Relaxed surfaces of Mg17V6O32 (R-3m)

Miller indices refer to the conventional cell with roughly a = 11.8 Å, c = 14.5 Å. A slab's termination, or an adsorbate's site, needn't be the most stable one. Unless it was free, the lattice is the bulk crystal's, which may come from another functional.

A (10-11) slab (34 Mg, 64 O and 12 V atoms), relaxed in r2SCAN with the first 57 atoms held:
110
Lattice="8.3791 0 0 -0.1217 8.3782 0 0 0 31.4209" pbc="T T F"
Mg 5.873 3.91 11.5
Mg 3.825 5.93 11.5
O 7.888 8.004 11.597
Mg 2.788 2.829 12.452
V 6.914 7.015 12.544
O 6.072 3.802 13.44
O 3.714 6.126 13.44
O 8.069 1.728 13.515
Mg 5.873 1.861 13.519
Mg 8.014 3.881 13.519
Mg 1.776 5.9 13.519
O 7.959 6.033 13.523
O 5.916 8.046 13.523
O 1.611 8.093 13.515
Mg 3.764 8.07 13.519
O 3.935 1.635 13.599
O 1.578 3.959 13.599
V 0.735 0.746 14.495
Mg 4.861 4.932 14.586
O 8.018 8.136 15.441
Mg 3.825 1.832 15.538
Mg 1.776 3.851 15.538
O 1.687 1.711 15.613
O 5.962 1.755 15.657
O 7.959 3.853 15.671
O 1.668 5.987 15.657
Mg 7.972 6.028 15.699
O 3.737 8.014 15.671
Mg 5.912 8.058 15.699
O 3.714 3.768 15.764
O 6.029 6.117 15.789
V 6.914 2.859 16.639
V 2.758 6.955 16.639
O 7.888 1.898 17.614
O 1.783 7.915 17.614
Mg 1.616 1.64 17.687
O 3.791 1.666 17.732
O 1.611 3.815 17.732
Mg 3.764 3.819 17.708
O 5.916 3.823 17.684
O 3.737 5.971 17.684
Mg 5.912 5.998 17.729
O 8.018 5.74 17.802
O 5.623 8.101 17.802
V 4.769 0.683 18.777
V 0.613 4.779 18.777
O 1.499 1.521 19.627
Mg 7.935 1.61 19.717
O 7.948 3.785 19.745
O 3.814 3.87 19.652
Mg 1.494 7.958 19.717
O 3.669 8.002 19.745
O 5.859 1.65 19.759
O 1.565 5.883 19.759
O 5.841 5.926 19.803
Mg 5.752 3.787 19.878
Mg 3.703 5.806 19.878
O 7.883 3.918 7.199
O 3.803 7.939 7.199
O 6.089 1.922 7.278
O 1.834 6.116 7.278
Mg 5.792 0.03 7.425
Mg -0.054 5.791 7.425
O 6.695 6.793 7.464
V 6.998 2.956 8.224
V 2.854 7.04 8.224
O 8.092 2.005 9.196
Mg 6.053 6.141 9.25
O 1.887 8.121 9.196
O 5.926 4 9.255
O 3.914 5.984 9.255
Mg 1.757 1.783 9.38
Mg 3.875 3.932 9.438
O 3.86 1.863 9.488
O 1.807 3.887 9.488
O 8.164 5.743 9.475
O 5.624 8.246 9.475
V 4.816 0.838 10.462
V 0.768 4.827 10.462
Mg 8.029 1.729 11.232
Mg 1.612 8.053 11.232
O 1.605 1.628 11.325
O 5.968 1.779 11.424
O 8.05 3.858 11.425
O 3.942 4 11.381
O 1.692 5.993 11.424
O 5.973 6.061 11.444
O 3.741 8.106 11.425
O 7.807 7.921 19.996
Mg 2.64 2.679 20.754
V 6.807 6.906 20.9
Mg 5.881 1.604 21.797
Mg 7.89 3.829 21.768
Mg 1.519 5.904 21.797
O 7.816 5.887 21.85
Mg 3.714 7.945 21.768
O 5.773 7.901 21.85
O 5.953 3.609 21.893
O 3.523 6.005 21.893
O 7.941 1.697 21.955
O 1.582 7.965 21.955
O 3.932 1.493 22.122
O 1.436 3.953 22.122
Mg 4.503 4.569 22.742
V 0.644 0.653 22.938
Mg 3.585 1.851 23.927
Mg 1.798 3.612 23.927
O 8.001 8.118 23.888
O 1.638 1.662 24.05
O 3.656 3.71 24.253

A (10-11) slab (34 Mg, 64 O and 12 V atoms), relaxed in r2SCAN with the first 51 atoms held:
110
Lattice="8.3791 0 0 -0.1217 8.3782 0 0 0 31.2176" pbc="T T F"
V 7.158 3.106 12.322
V 3.001 7.202 12.322
O 8.132 2.145 13.296
O 2.027 8.162 13.296
Mg 1.859 1.886 13.37
O 4.034 1.913 13.414
O 1.854 4.061 13.414
Mg 4.007 4.066 13.391
O 6.16 4.07 13.367
O 3.98 6.218 13.367
Mg 6.155 6.245 13.411
O 8.262 5.987 13.485
O 5.866 8.348 13.485
V 5.013 0.93 14.459
V 0.857 5.026 14.459
O 1.742 1.767 15.31
O 4.057 4.116 15.335
O 6.103 1.897 15.441
Mg 8.178 1.856 15.4
O 8.191 4.032 15.427
O 1.808 6.13 15.441
Mg 1.738 8.205 15.4
O 3.912 8.249 15.427
O 6.084 6.173 15.486
Mg 5.995 4.034 15.56
Mg 3.946 6.053 15.56
O 8.01 8.127 15.657
Mg 2.91 2.953 16.512
V 7.036 7.139 16.604
O 6.193 3.926 17.5
O 3.835 6.25 17.5
O 8.191 1.852 17.575
Mg 5.995 1.985 17.579
Mg 8.136 4.004 17.579
Mg 1.897 6.023 17.579
O 8.081 6.156 17.583
O 1.733 8.217 17.575
Mg 3.885 8.193 17.579
O 6.038 8.169 17.583
O 4.057 1.758 17.659
O 1.699 4.082 17.659
V 0.857 0.869 18.555
Mg 4.983 5.055 18.646
O 8.14 8.259 19.501
Mg 3.946 1.955 19.598
Mg 1.897 3.974 19.598
O 1.808 1.835 19.673
O 6.084 1.878 19.717
O 8.081 3.976 19.731
O 1.79 6.111 19.717
O 3.858 8.138 19.731
O 7.801 7.916 7.124
V 7.776 7.89 8.702
O 8.25 1.799 9.135
Mg 3.701 3.755 9.079
O 6.131 3.991 9.096
O 3.901 6.188 9.096
O 1.679 8.276 9.135
Mg 8.109 4.174 9.187
Mg 4.056 8.169 9.187
O 4.177 1.809 9.251
Mg 6.136 2.067 9.25
O 1.748 4.203 9.251
Mg 1.977 6.165 9.25
O 8.246 6.253 9.268
O 6.133 8.336 9.268
V 1.064 1.08 10.18
Mg 5.305 5.382 10.261
O 0.024 0.024 11.057
O 3.946 4.004 11.249
O 1.99 2.019 11.348
Mg 4.081 1.995 11.272
Mg 1.936 4.109 11.272
O 8.177 4.093 11.308
O 3.974 8.236 11.308
O 6.19 2.003 11.357
O 1.913 6.218 11.357
Mg 8.259 6.308 11.426
Mg 6.187 8.35 11.426
O 6.332 6.424 11.507
O 3.833 3.889 19.833
Mg 8.103 6.139 19.854
O 6.158 6.249 19.903
Mg 6.021 8.191 19.854
V 7.029 2.988 20.684
V 2.885 7.071 20.684
O 8.006 2.026 21.637
O 1.909 8.034 21.637
O 6.041 3.919 21.718
O 3.831 6.097 21.718
Mg 3.879 3.936 21.817
Mg 1.7 1.725 21.877
O 3.859 1.798 21.899
O 1.742 3.885 21.899
O 8.196 5.87 21.939
Mg 6.062 6.151 21.898
O 5.75 8.28 21.939
V 4.883 0.839 22.947
V 0.768 4.895 22.947
O 1.194 1.212 23.716
Mg 7.895 1.922 23.66
Mg 1.807 7.922 23.66
O 4.067 4.126 23.758
O 5.812 5.897 23.81
O 5.951 1.851 23.887
O 8.071 3.916 23.876
Mg 5.978 3.972 23.88
O 1.764 5.977 23.887
Mg 3.885 6.035 23.88
O 3.798 8.127 23.876
